Relaxed structures from a DFT study of these cases:
- bis(ethylcyclopentadienyl)ruthenium adsorbed on a full inhibitor layer of butylphosphonic acid (bound by BuPO3H2 + OH* → PC4H10O3* + H2O; 1.4 per nm²) on amorphous WO3 with 4.1 OH per nm² (a model of tungsten's native oxide)
- the reaction O-H* + Ru(EtCp)2 → O-Ru(EtCp)* + EtCpH (Ru(EtCp)2 = bis(ethylcyclopentadienyl)ruthenium) at a full inhibitor layer of butylphosphonic acid (bound by BuPO3H2 + OH* → PC4H10O3* + H2O; 1.4 per nm²) on amorphous WO3 with 4.1 OH per nm² (a model of tungsten's native oxide)
- the reaction [C4H9O3P]H* + Ru(EtCp)2 → [C4H9O3P]Ru(EtCp)* + EtCpH (Ru(EtCp)2 = bis(ethylcyclopentadienyl)ruthenium) at a full inhibitor layer of butylphosphonic acid (bound by BuPO3H2 + OH* → PC4H10O3* + H2O; 1.4 per nm²) on amorphous WO3 with 4.1 OH per nm² (a model of tungsten's native oxide)
- bis(ethylcyclopentadienyl)ruthenium adsorbed on a full inhibitor layer of butylphosphonic acid (bound by BuPO3H2 + OH* → PC4H10O3* + H2O; 1.4 per nm²), less one molecule per cell, on amorphous WO3 with 4.1 OH per nm² (a model of tungsten's native oxide)
- the reaction O-H* + Ru(EtCp)2 → O-Ru(EtCp)* + EtCpH (Ru(EtCp)2 = bis(ethylcyclopentadienyl)ruthenium) at a full inhibitor layer of butylphosphonic acid (bound by BuPO3H2 + OH* → PC4H10O3* + H2O; 1.4 per nm²), less one molecule per cell, on amorphous WO3 with 4.1 OH per nm² (a model of tungsten's native oxide)
- the reaction [C4H9O3P]H* + Ru(EtCp)2 → [C4H9O3P]Ru(EtCp)* + EtCpH (Ru(EtCp)2 = bis(ethylcyclopentadienyl)ruthenium) at a full inhibitor layer of butylphosphonic acid (bound by BuPO3H2 + OH* → PC4H10O3* + H2O; 1.4 per nm²), less one molecule per cell, on amorphous WO3 with 4.1 OH per nm² (a model of tungsten's native oxide)

They can include metastable forms and reference structures, such as a clean host or a free molecule. Learned potentials proposed many of the starting structures, and made any amorphous part.

A slab (C22H42O79P2RuW24), relaxed in r2SCAN+rVV10 with the first 41 atoms held:
170
Lattice="13 0 0 -6.5 11.2583 0 0 0 30" pbc="T T F"
O 9.265 6.312 6
O 4.03 7.802 6.834
O 5.083 1.396 6.901
O 6.802 7.093 6.995
W 8.525 6.497 7.505
O 9.619 2.319 7.848
W 5.19 7.299 7.954
O -4.59 11.031 8.09
O 8.461 4.839 8.161
O -3.351 7.589 8.39
W 5.209 1.922 8.495
O -0.436 8.037 8.541
O 4.078 3.421 8.591
O 6.772 2.964 8.651
O 0 2.267 8.779
O 4.562 5.848 8.786
O 1.914 5.646 9.039
W 8.707 3.062 9.056
O 5.324 8.605 9.173
O 6.236 0.538 9.312
O -2.498 9.727 9.434
O 3.776 1.086 9.534
O 7.17 6.813 9.628
W -1.751 8.041 9.59
W 3.143 4.679 9.686
W -3.952 10.958 9.659
O -5.116 9.355 10.006
O -2.032 6.262 10.066
O 8.383 1.628 10.191
O 9.856 3.882 10.182
O 2.038 3.284 10.321
W 0.402 2.379 10.408
O 1.269 0.734 10.642
W 6.707 8.163 10.662
O -0.513 4.042 10.75
W 7.045 0.512 11.014
O 11.819 1.503 11.228
O 2.555 7.682 11.188
O 1.342 10.29 11.179
O 3.686 5.254 11.291
O -0.996 8.367 11.286
O 5.694 9.839 11.308
W -1.93 4.962 11.415
O 5.266 7.31 11.639
O 5.395 0.177 11.758
O -3.488 10.381 11.775
O 9.241 5.727 11.983
O 7.754 7.884 12.187
W 5.128 11.234 12.216
W 3.57 7.032 12.378
O 7.242 1.714 12.516
O -1.016 6.089 12.451
O 3.262 1.676 12.567
O 10.549 3.7 12.734
O 3.471 10.978 12.692
O 0.646 2.667 12.767
W 3.881 0.142 12.941
W -0.73 8.167 13.212
W 8.755 6.788 13.342
O 1.014 8.755 13.283
O -2.715 7.698 13.362
O 2.296 6.048 13.485
O 3.592 8.457 13.571
O -1.383 9.714 13.678
O 6.096 11.192 13.692
O 4.601 5.822 14.038
O 7.227 5.921 14.014
O 5.297 0.955 14.229
W 6.812 1.887 14.33
O 7.945 0.024 14.368
W 0.777 3.135 14.449
O 2.641 3.508 14.398
O 6.143 3.489 14.369
W 2.338 9.753 14.376
O 8.68 2.827 14.533
O 9.684 5.42 14.532
O -3.733 10.937 14.511
W 10.227 3.686 14.59
O -0.8 4.048 14.609
O 10.986 1.783 14.732
O -0.542 7.321 14.833
O 8.252 8.195 14.844
W 3.041 5.258 15.057
O 3.954 10.476 15.346
O 0.502 1.691 15.445
W 6.065 5.542 15.445
H -0.886 6.647 15.468
W -4.639 9.798 15.603
W 11.769 0.433 15.661
O 1.251 4.646 15.819
O 1.75 9.021 15.807
O 4.42 4.672 16.136
O 2.752 6.703 16.146
O 6.713 10.421 16.115
O 7.019 1.62 16.237
O 5.928 7.076 16.171
H 2.124 7.46 16.173
H 0.504 5.162 16.25
O 10.384 3.813 16.534
O 7.163 4.716 16.594
O -0.871 5.673 16.884
O -3.709 9.6 17.013
H 4.617 1.278 17.194
O 11.427 0.991 17.271
H 7.474 3.944 17.326
H 8.971 6.417 17.396
H 2.167 1.173 17.543
P -1.712 4.619 17.538
H 9.612 1.018 17.701
P 7.482 1.615 17.718
H -0.06 7.95 17.756
O 8.718 0.659 17.873
H -1.042 2.594 17.974
H -2.697 7.344 18.068
H 2.329 9.167 18.051
O 7.79 3.017 18.174
O -0.807 3.516 18.216
H 1.769 4.818 18.196
C 4.802 1.416 18.265
C -3.464 6.607 18.316
H 4.805 2.498 18.442
H -0.292 11.007 18.374
C 6.17 0.817 18.613
C 2.309 1.298 18.621
H 6.728 6.378 18.64
H 4.054 6.152 18.725
C 0.359 8.318 18.68
H 2.213 2.365 18.839
C -2.778 5.316 18.781
C 1.626 8.958 18.84
H -2.791 10.942 18.899
H 4.216 10.171 19.036
H 1.494 0.775 19.125
C 3.67 0.766 19.051
H 9.503 4.542 19.061
H -4.658 8.205 19.084
C 2.098 5.155 19.165
C 8.595 7.182 19.376
C 3.31 5.854 19.451
H -2.137 5.514 19.648
C 7.313 6.379 19.563
H 6.393 0.914 19.681
H 7.509 5.338 19.829
Ru 1.621 7.115 19.994
C -0.252 8.237 19.971
H 4.54 8.746 20.02
H 3.821 0.941 20.121
C 4.284 9.806 20.062
H -1.222 7.815 20.19
C 1.811 9.279 20.221
H -3.866 7.258 20.328
C 1.387 4.978 20.392
H 6.693 6.811 20.351
H 0.438 4.474 20.493
H 5.1 10.344 20.548
C 2.973 10.015 20.812
H 2.735 11.086 20.826
C 3.342 6.108 20.857
C 0.642 8.829 20.918
C 2.15 5.573 21.448
H 4.127 6.621 21.394
H 3.086 9.714 21.859
H 0.47 8.928 21.981
H -0.156 6.448 22.728
H -0.16 4.687 22.829
C 1.818 5.584 22.908
C 0.323 5.591 23.205
H 2.275 4.708 23.382
H 2.293 6.457 23.366
H 0.139 5.64 24.279

A slab (C22H42O79P2RuW24), relaxed in r2SCAN+rVV10 with the first 41 atoms held:
170
Lattice="13 0 0 -6.5 11.2583 0 0 0 30" pbc="T T F"
O 9.265 6.312 6
O 4.03 7.802 6.834
O 5.083 1.396 6.901
O 6.802 7.093 6.995
W 8.525 6.497 7.505
O 9.619 2.319 7.848
W 5.19 7.299 7.954
O -4.59 11.031 8.09
O 8.461 4.839 8.161
O -3.351 7.589 8.39
W 5.209 1.922 8.495
O -0.436 8.037 8.541
O 4.078 3.421 8.591
O 6.772 2.964 8.651
O 0 2.267 8.779
O 4.562 5.848 8.786
O 1.914 5.646 9.039
W 8.707 3.062 9.056
O 5.324 8.605 9.173
O 6.236 0.538 9.312
O -2.498 9.727 9.434
O 3.776 1.086 9.534
O 7.17 6.813 9.628
W -1.751 8.041 9.59
W 3.143 4.679 9.686
W -3.952 10.958 9.659
O -5.116 9.355 10.006
O -2.032 6.262 10.066
O 8.383 1.628 10.191
O 9.856 3.882 10.182
O 2.038 3.284 10.321
W 0.402 2.379 10.408
O 1.269 0.734 10.642
W 6.707 8.163 10.662
O -0.513 4.042 10.75
W 7.045 0.512 11.014
O 11.819 1.503 11.228
O 2.555 7.682 11.188
O 1.342 10.29 11.179
O 3.686 5.254 11.291
O -0.996 8.367 11.286
O 5.696 9.843 11.301
W -1.93 4.962 11.414
O 5.266 7.316 11.638
O 5.402 0.178 11.769
O -3.482 10.385 11.783
O 9.24 5.726 11.99
O 7.757 7.892 12.188
W 5.127 11.233 12.214
W 3.568 7.03 12.381
O 7.238 1.74 12.502
O -1.016 6.09 12.451
O 3.274 1.675 12.581
O 10.556 3.699 12.734
O 3.471 10.97 12.688
O 0.647 2.662 12.767
W 3.886 0.137 12.954
W -0.74 8.16 13.216
W 8.746 6.789 13.345
O 1.01 8.755 13.292
O -2.716 7.698 13.363
O 2.279 6.047 13.465
O 3.583 8.455 13.577
O -1.383 9.712 13.683
O 6.099 11.185 13.688
O 4.591 5.827 14.023
O 7.23 5.935 14.024
O 5.316 0.957 14.238
W 6.827 1.897 14.312
O 7.952 0.035 14.351
W 0.784 3.132 14.449
O 2.645 3.514 14.372
O 6.146 3.49 14.376
W 2.329 9.752 14.369
O 8.689 2.832 14.532
O 9.693 5.419 14.537
O -3.722 10.939 14.529
W 10.237 3.693 14.589
O -0.787 4.056 14.609
O 10.996 1.784 14.714
O -0.542 7.316 14.832
O -4.729 8.199 14.863
W 3.042 5.263 15.036
O 3.955 10.478 15.332
O 0.502 1.687 15.443
W 6.072 5.548 15.479
H -0.863 6.638 15.477
W -4.637 9.803 15.622
W 11.762 0.433 15.653
O 1.28 4.613 15.844
O 1.753 9.056 15.826
O 4.413 4.692 16.138
O 2.722 6.717 16.101
H 2.1 7.479 16.147
O 6.708 10.425 16.112
O 7.062 1.617 16.242
O 5.936 7.089 16.199
H 0.547 5.134 16.284
O 10.404 3.805 16.534
O 7.167 4.713 16.579
O -0.848 5.666 16.887
H 4.643 1.433 17.139
O -3.731 9.624 17.05
O 11.386 0.989 17.258
H 2.184 1.373 17.395
H 7.6 3.813 17.46
P -1.66 4.582 17.53
H 8.884 6.18 17.509
H 9.604 0.927 17.729
P 7.498 1.617 17.71
H -0.998 2.555 17.934
O 8.692 0.641 17.962
H 4.189 7.23 18.018
O 7.901 3.027 18.148
O -0.717 3.474 18.138
H -2.837 7.244 18.084
H 1.385 9.449 18.101
C 4.805 1.63 18.204
H 4.864 2.72 18.312
H 5.553 9.114 18.298
C -3.515 6.442 18.386
H -0.206 7.293 18.355
C 2.297 1.622 18.454
H 2.233 2.709 18.539
H -0.407 11.152 18.473
C 6.125 0.975 18.635
H 2.722 5.052 18.572
C -2.688 5.227 18.826
H 4.126 9.938 18.929
H -2.878 11.257 18.942
C 3.618 1.092 18.994
H 1.445 1.195 18.988
H 6.797 5.781 19.014
C 3.936 6.879 19.007
C 1.042 9.024 19.03
H 9.68 4.405 19.171
C 0.2 7.878 19.166
H 8.116 7.882 19.169
C 5.146 9.629 19.171
C 3.159 5.718 19.301
H 5.747 10.524 19.337
C 8.563 6.939 19.499
H -2.012 5.495 19.645
H 6.332 1.135 19.697
C 7.462 5.951 19.864
H 3.728 1.361 20.05
Ru 2.141 7.482 20.097
H 7.865 4.983 20.168
C 4.314 7.499 20.24
C 1.363 9.492 20.342
H -3.832 7.178 20.382
C 5.156 8.727 20.398
C 0.01 7.641 20.562
H 6.189 8.426 20.612
H 1.986 10.344 20.578
C 3.058 5.603 20.722
H 6.851 6.317 20.689
H -0.573 6.843 20.997
H 2.538 4.825 21.261
C 3.772 6.699 21.3
C 0.729 8.636 21.301
H 4.812 9.278 21.278
H 3.892 6.895 22.356
C 0.755 8.811 22.787
H 1.677 9.333 23.059
H -0.069 9.475 23.078
H 1.45 6.826 23.286
H -0.301 7.005 23.372
C 0.647 7.508 23.569
H 0.706 7.692 24.642

A slab (C22H42O79P2RuW24), relaxed in r2SCAN+rVV10 with the first 41 atoms held:
170
Lattice="13 0 0 -6.5 11.2583 0 0 0 30" pbc="T T F"
O 9.265 6.312 6
O 4.03 7.802 6.834
O 5.083 1.396 6.901
O 6.802 7.093 6.995
W 8.525 6.497 7.505
O 9.619 2.319 7.848
W 5.19 7.299 7.954
O -4.59 11.031 8.09
O 8.461 4.839 8.161
O -3.351 7.589 8.39
W 5.209 1.922 8.495
O -0.436 8.037 8.541
O 4.078 3.421 8.591
O 6.772 2.964 8.651
O 0 2.267 8.779
O 4.562 5.848 8.786
O 1.914 5.646 9.039
W 8.707 3.062 9.056
O 5.324 8.605 9.173
O 6.236 0.538 9.312
O -2.498 9.727 9.434
O 3.776 1.086 9.534
O 7.17 6.813 9.628
W -1.751 8.041 9.59
W 3.143 4.679 9.686
W -3.952 10.958 9.659
O -5.116 9.355 10.006
O -2.032 6.262 10.066
O 8.383 1.628 10.191
O 9.856 3.882 10.182
O 2.038 3.284 10.321
W 0.402 2.379 10.408
O 1.269 0.734 10.642
W 6.707 8.163 10.662
O -0.513 4.042 10.75
W 7.045 0.512 11.014
O 11.819 1.503 11.228
O 2.555 7.682 11.188
O 1.342 10.29 11.179
O 3.686 5.254 11.291
O -0.996 8.367 11.286
O 5.689 9.84 11.303
W -1.931 4.962 11.421
O 5.267 7.316 11.639
O 5.401 0.176 11.762
O -3.482 10.381 11.774
O 9.242 5.721 11.986
O 7.762 7.891 12.187
W 5.115 11.233 12.21
W 3.567 7.037 12.386
O 7.237 1.734 12.508
O -1.01 6.087 12.45
O 3.267 1.673 12.566
O 0.65 2.677 12.745
O 10.554 3.696 12.743
O 3.458 10.98 12.698
W 3.883 0.138 12.943
W -0.724 8.173 13.213
W 8.757 6.788 13.344
O 1.012 8.775 13.28
O -2.705 7.692 13.353
O 2.278 6.056 13.467
O 3.584 8.468 13.574
O -1.386 9.715 13.684
O 6.084 11.2 13.68
O 4.591 5.832 14.017
O 7.229 5.946 14.02
O 5.305 0.963 14.225
W 6.819 1.899 14.317
O 7.949 0.05 14.375
W 0.788 3.134 14.431
O 2.653 3.514 14.365
O 6.145 3.495 14.369
W 2.347 9.776 14.379
O 9.689 5.417 14.533
O -3.724 10.936 14.512
O 8.678 2.828 14.551
W 10.231 3.686 14.602
O -0.791 4.039 14.61
O 10.982 1.789 14.77
O -0.523 7.326 14.833
O -4.689 8.174 14.882
W 3.05 5.259 15.031
O 0.524 1.677 15.406
O 3.939 10.474 15.375
W 6.078 5.559 15.475
H -0.859 6.65 15.469
W -4.611 9.79 15.615
W 11.782 0.43 15.668
O 1.27 4.623 15.814
O 1.724 9.04 15.796
O 4.418 4.691 16.132
O 2.732 6.709 16.113
H 2.083 7.447 16.116
O 6.726 10.384 16.07
H 0.522 5.136 16.249
O 5.926 7.096 16.202
O 6.976 1.618 16.264
O 10.4 3.833 16.541
O 7.165 4.727 16.583
O -0.819 5.664 16.911
O -3.702 9.652 17.05
H 4.388 1.374 17.123
O 11.571 0.961 17.288
H 8.88 6.264 17.444
H 1.896 1.356 17.483
H 7.454 3.801 17.527
P -1.673 4.606 17.545
H 3.076 9.098 17.733
P 7.299 1.615 17.758
H -2.76 7.273 17.923
H -1.033 2.568 17.987
H 0.433 8.56 17.981
O 8.579 0.777 18.066
C 4.572 1.593 18.181
O 7.627 3.027 18.249
O -0.777 3.492 18.208
H 1.992 11.065 18.189
H 4.647 2.683 18.264
H 1.616 5.211 18.308
C -3.483 6.542 18.291
H 5.289 9.594 18.282
H -0.634 11.116 18.403
C 2.073 1.64 18.524
H 4.207 5.912 18.541
C 5.89 0.934 18.604
H 2.05 2.731 18.573
C 2.495 9.179 18.639
C -2.731 5.303 18.791
C 1.093 8.876 18.775
C 3.401 1.09 19.018
H 6.828 6.081 19.028
H 8.261 8.12 18.99
H -3.116 11.255 18.986
H 1.235 1.263 19.115
H 9.591 4.511 19.122
C 2.123 5.467 19.224
C 5.463 9.392 19.339
C 3.498 5.832 19.352
C 8.66 7.18 19.38
H 5.468 8.308 19.468
H -2.082 5.562 19.636
H 6.453 9.78 19.586
H 6.074 1.057 19.677
C 7.51 6.302 19.854
C 3.009 9.551 19.93
Ru 2.256 7.502 19.983
H 3.559 1.376 20.064
C 0.742 9.063 20.149
H 4.416 11.122 20.069
H -3.698 7.446 20.229
C 4.395 10.034 20.216
H 7.856 5.349 20.262
C 1.529 5.517 20.522
H 6.942 6.805 20.638
H -0.24 8.92 20.574
H 0.5 5.285 20.747
C 3.747 6.105 20.732
C 1.916 9.479 20.853
H 4.691 6.407 21.161
H 4.616 9.859 21.273
C 2.53 5.92 21.466
H 1.976 9.71 21.907
C 2.374 6.049 22.948
H 0.757 7.481 22.938
H 0.218 5.809 23.082
H 3.135 6.741 23.319
H 2.593 5.078 23.41
C 0.992 6.515 23.388
H 0.939 6.612 24.473

A slab (C22H42O79P2RuW24), relaxed in r2SCAN+rVV10 with the first 41 atoms held:
170
Lattice="13 0 0 -6.5 11.2583 0 0 0 30" pbc="T T F"
O 9.265 6.312 6
O 4.03 7.802 6.834
O 5.083 1.396 6.901
O 6.802 7.093 6.995
W 8.525 6.497 7.505
O 9.619 2.319 7.848
W 5.19 7.299 7.954
O -4.59 11.031 8.09
O 8.461 4.839 8.161
O -3.351 7.589 8.39
W 5.209 1.922 8.495
O -0.436 8.037 8.541
O 4.078 3.421 8.591
O 6.772 2.964 8.651
O 0 2.267 8.779
O 4.562 5.848 8.786
O 1.914 5.646 9.039
W 8.707 3.062 9.056
O 5.324 8.605 9.173
O 6.236 0.538 9.312
O -2.498 9.727 9.434
O 3.776 1.086 9.534
O 7.17 6.813 9.628
W -1.751 8.041 9.59
W 3.143 4.679 9.686
W -3.952 10.958 9.659
O -5.116 9.355 10.006
O -2.032 6.262 10.066
O 8.383 1.628 10.191
O 9.856 3.882 10.182
O 2.038 3.284 10.321
W 0.402 2.379 10.408
O 1.269 0.734 10.642
W 6.707 8.163 10.662
O -0.513 4.042 10.75
W 7.045 0.512 11.014
O 11.819 1.503 11.228
O 2.555 7.682 11.188
O 1.342 10.29 11.179
O 3.686 5.254 11.291
O -0.996 8.367 11.286
O 5.687 9.837 11.307
W -1.932 4.955 11.423
O 5.269 7.307 11.642
O 5.389 0.186 11.751
O -3.483 10.392 11.771
O 9.241 5.723 11.986
O 7.762 7.895 12.187
W 5.136 11.24 12.215
O -1.015 6.086 12.448
W 3.567 7.05 12.399
O 7.269 1.693 12.504
O 3.237 1.693 12.56
O 10.553 3.704 12.743
O 3.473 11.036 12.676
O 0.649 2.742 12.796
W 3.878 0.168 12.933
W -0.725 8.197 13.188
O 1.003 8.778 13.25
W 8.76 6.797 13.335
O -2.71 7.705 13.345
O 3.625 8.531 13.51
O 2.318 6.155 13.606
O -1.383 9.725 13.703
O 6.12 11.201 13.689
O 7.239 5.933 14.007
O 4.613 5.958 14.137
O 5.288 0.989 14.191
W 6.822 1.897 14.31
O 6.202 3.515 14.254
O 7.944 0.048 14.397
W 2.35 9.774 14.352
O 8.694 2.801 14.544
W 0.799 3.184 14.484
O 2.642 3.522 14.523
O 9.693 5.423 14.546
O -3.732 10.951 14.501
W 10.232 3.691 14.611
O 11.006 1.779 14.716
O -0.836 4.067 14.67
O -0.541 7.267 14.797
O -4.72 8.19 14.859
H -0.906 6.396 15.014
W 3.062 5.34 15.189
O 3.974 10.476 15.334
W 6.093 5.503 15.442
O 0.519 1.727 15.471
W 11.792 0.434 15.63
W -4.615 9.803 15.597
O 1.758 8.974 15.717
O 1.192 4.759 15.769
O 4.555 4.514 16.03
O 6.738 10.417 16.102
O 6.887 1.661 16.235
H 0.46 5.164 16.325
O 5.997 6.991 16.27
O 10.311 3.729 16.565
O 7.221 4.624 16.576
O 2.927 6.41 16.578
O -3.686 9.64 17.015
H 3.057 3.336 17.23
O -0.844 5.394 17.226
O 11.462 0.968 17.256
H 7.406 3.904 17.279
H 8.838 6.419 17.381
H 0.453 7.637 17.391
H 2.949 8.541 17.403
H 9.634 1.1 17.505
O 8.774 0.652 17.605
H 4.452 0.903 17.691
P 7.444 1.493 17.674
P -1.882 4.444 17.711
H -0.089 10.659 17.947
H -2.741 7.225 18.029
H -1.358 2.361 18.12
C 2.968 3.741 18.224
C 1.118 7.711 18.24
H 5.481 8.299 18.204
O 7.592 2.83 18.326
C -3.579 6.575 18.294
C 2.339 8.585 18.299
H 2.07 9.644 18.438
H 4.797 9.909 18.424
C 6.365 0.34 18.509
O -1.306 3.244 18.568
H 2.165 0.355 18.748
C 4.922 0.804 18.676
H 0.818 3.441 18.677
H 5.076 4.407 18.667
C 9.951 5.232 18.796
Ru 2.559 5.901 18.794
H 6.662 6.324 18.85
C 5.253 9.066 18.945
C 1.795 3.778 18.983
C 4.049 4.313 18.986
H 9.152 4.507 18.972
H -4.747 8.237 18.966
H 4.906 1.798 19.135
H -2.358 10.1 19.075
C 8.551 7.257 19.346
H 6.192 9.421 19.376
H 6.824 0.151 19.486
C 0.87 7.16 19.491
C 3.03 8 19.497
C -2.384 11.092 19.534
C 2.673 0.28 19.713
H -2.52 5.363 19.75
C 7.311 6.453 19.72
H -0.029 6.641 19.788
C 4.32 8.543 20.028
H 7.563 5.461 20.101
H 2.625 1.261 20.191
H -3.843 7.443 20.242
C 2.106 4.368 20.253
C 3.519 4.668 20.254
C 2.056 7.35 20.288
H -4.39 10.833 20.328
H 6.739 6.966 20.494
H -1.9 11.002 20.514
H 4.813 7.778 20.634
H 4.078 9.365 20.718
H 0.173 4.715 21.063
H 4.075 5.097 21.077
H 2.167 7.073 21.326
H 0.69 2.302 21.398
C 1.166 4.42 21.412
C 1.066 3.052 22.095
H 1.493 5.168 22.138
H 2.042 2.721 22.452
H 0.386 3.098 22.947

A slab (C15H32O79P2RuW24), relaxed in r2SCAN+rVV10 with the first 41 atoms held:
153
Lattice="13 0 0 -6.5 11.2583 0 0 0 30" pbc="T T F"
O 9.265 6.312 6
O 4.03 7.802 6.834
O 5.083 1.396 6.901
O 6.802 7.093 6.995
W 8.525 6.497 7.505
O 9.619 2.319 7.848
W 5.19 7.299 7.954
O -4.59 11.031 8.09
O 8.461 4.839 8.161
O -3.351 7.589 8.39
W 5.209 1.922 8.495
O -0.436 8.037 8.541
O 4.078 3.421 8.591
O 6.772 2.964 8.651
O 0 2.267 8.779
O 4.562 5.848 8.786
O 1.914 5.646 9.039
W 8.707 3.062 9.056
O 5.324 8.605 9.173
O 6.236 0.538 9.312
O -2.498 9.727 9.434
O 3.776 1.086 9.534
O 7.17 6.813 9.628
W -1.751 8.041 9.59
W 3.143 4.679 9.686
W -3.952 10.958 9.659
O -5.116 9.355 10.006
O -2.032 6.262 10.066
O 8.383 1.628 10.191
O 9.856 3.882 10.182
O 2.038 3.284 10.321
W 0.402 2.379 10.408
O 1.269 0.734 10.642
W 6.707 8.163 10.662
O -0.513 4.042 10.75
W 7.045 0.512 11.014
O 11.819 1.503 11.228
O 2.555 7.682 11.188
O 1.342 10.29 11.179
O 3.686 5.254 11.291
O -0.996 8.367 11.286
O 5.717 9.839 11.323
W -1.937 4.951 11.423
O 5.284 7.319 11.648
O 5.38 0.193 11.74
O -3.491 10.408 11.761
O 9.253 5.725 12.002
O 7.785 7.898 12.187
W 5.15 11.239 12.228
O -1.01 6.081 12.439
W 3.559 7.047 12.395
O 7.242 1.701 12.508
O 3.234 1.719 12.577
O 3.499 11.004 12.68
O 10.556 3.71 12.771
W 3.871 0.185 12.924
O 0.643 2.786 12.863
W -0.746 8.171 13.191
W 8.735 6.791 13.345
O 2.34 6.024 13.437
O -2.7 7.667 13.422
O 0.97 8.665 13.42
O 3.552 8.469 13.593
O -1.404 9.709 13.658
O 6.113 11.227 13.719
O 7.248 5.888 13.997
O 4.653 5.901 14.086
O 5.281 0.944 14.192
W 6.808 1.872 14.323
O 6.144 3.475 14.333
O 7.959 0.013 14.364
O 8.649 2.796 14.528
W 0.761 3.218 14.543
W 2.363 9.75 14.515
O -3.751 10.951 14.476
W 10.193 3.685 14.63
O 9.678 5.422 14.587
O 10.941 1.763 14.79
O 2.557 3.502 14.774
O -0.912 4.024 14.781
O -0.597 7.154 14.844
O 8.254 8.185 14.851
W 3.101 5.43 15.145
H -1.421 6.708 15.096
H 0.42 5.908 15.255
O 3.995 10.456 15.369
O 0.467 1.73 15.497
O 1.047 5.158 15.493
W 6.101 5.498 15.471
W -4.613 9.802 15.584
W 11.802 0.447 15.67
O 1.728 9.125 15.948
O 4.531 4.65 16.146
O 2.909 6.795 16.149
O 6.76 10.424 16.125
O 6.878 1.577 16.235
O 6.051 7.027 16.221
O 10.176 3.713 16.608
O 7.228 4.63 16.605
O -3.64 9.645 16.975
H 3.213 2.813 17.217
O 11.503 0.952 17.31
H 7.402 3.868 17.281
H 8.808 6.531 17.32
O -0.933 5.192 17.438
H 9.654 1.097 17.536
O 8.805 0.625 17.576
Ru 1.095 4.713 17.585
H 4.478 0.67 17.746
P 7.465 1.443 17.669
P -2.121 4.345 17.843
C 2.668 3.345 17.982
H 0.045 10.584 18.028
H -2.761 7.243 18.06
H 3.865 5.217 18.24
H 11.431 2.29 18.279
O 7.605 2.798 18.285
C -3.661 6.657 18.268
H 0.909 2.007 18.405
C 3.018 4.614 18.524
C 6.439 0.282 18.552
C 1.441 2.924 18.607
H 6.544 6.65 18.589
C 4.97 0.657 18.724
O -1.748 3.133 18.772
C 9.733 5.286 18.82
H -4.711 8.424 18.861
H -4.257 11.252 18.938
H 8.869 4.636 18.976
H 4.888 1.667 19.14
H -2.167 9.92 19.199
C 8.452 7.418 19.255
H 6.921 0.161 19.529
C 2.013 4.996 19.48
C 7.105 6.753 19.519
C 1.066 3.932 19.557
H 2.46 7.051 19.55
C -2.24 10.92 19.639
H -0.062 6.86 19.65
H -2.771 5.399 19.793
C 2.799 0.007 19.878
H 7.214 5.76 19.961
H 0.161 3.925 20.141
C 1.966 6.31 20.186
H 6.506 7.354 20.207
H -4 7.543 20.198
H 2.696 1.001 20.32
C 0.559 6.776 20.545
H -4.174 10.547 20.549
H -1.708 10.883 20.597
H 0.593 7.753 21.027
H 2.578 6.231 21.093
H 0.07 6.085 21.234
